Relaxed surfaces of GeFe4Ni15 (Cm)

Miller indices refer to the conventional cell with roughly a = 7.1 Å, b = 7.0 Å, c = 18.0 Å, beta = 101.2°. A slab's termination, or an adsorbate's site, needn't be the most stable one. Unless it was free, the lattice is the bulk crystal's, which may come from another functional.

A (001) slab (8 Fe, 2 Ge and 30 Ni atoms, net moment 45 μB), relaxed in r2SCAN with the first 16 atoms held:
40
Lattice="4.9751 0 0 -0.0425 4.975 0 0 0 30.0068" pbc="T T F"
Ni 1.873 0.612 12.393
Ni 4.359 0.611 12.396
Ni 1.852 3.097 12.397
Ni 4.337 3.097 12.393
Ni 0.618 1.855 14.143
Ni 3.083 4.342 14.143
Fe 3.105 1.854 14.162
Fe 0.596 4.342 14.158
Ni 1.871 0.611 15.893
Ni 4.359 0.611 15.866
Ni 1.85 3.098 15.87
Ni 4.338 3.099 15.893
Ni 0.615 1.853 17.619
Ni 3.106 1.853 17.645
Ni 0.593 4.345 17.643
Ni 3.085 4.344 17.619
Ge 0.595 4.343 7.05
Ni 0.619 1.855 7.176
Fe 3.106 1.853 7.151
Ni 3.083 4.34 7.176
Ni 1.874 0.612 8.893
Ni 4.355 0.615 8.894
Ni 1.855 3.094 8.894
Ni 4.337 3.096 8.893
Ni 0.617 1.854 10.638
Fe 3.105 1.854 10.636
Ni 3.084 4.342 10.638
Fe 0.596 4.341 10.655
Fe 1.85 3.099 19.341
Ni 1.871 0.611 19.372
Fe 4.359 0.611 19.361
Ni 4.337 3.099 19.372
Ni 0.615 1.854 21.114
Ni 3.108 1.851 21.112
Ni 0.591 4.346 21.111
Ni 3.084 4.344 21.114
Ni 1.869 0.61 22.828
Ni 4.338 3.101 22.828
Fe 4.357 0.612 22.85
Ge 1.851 3.097 22.953
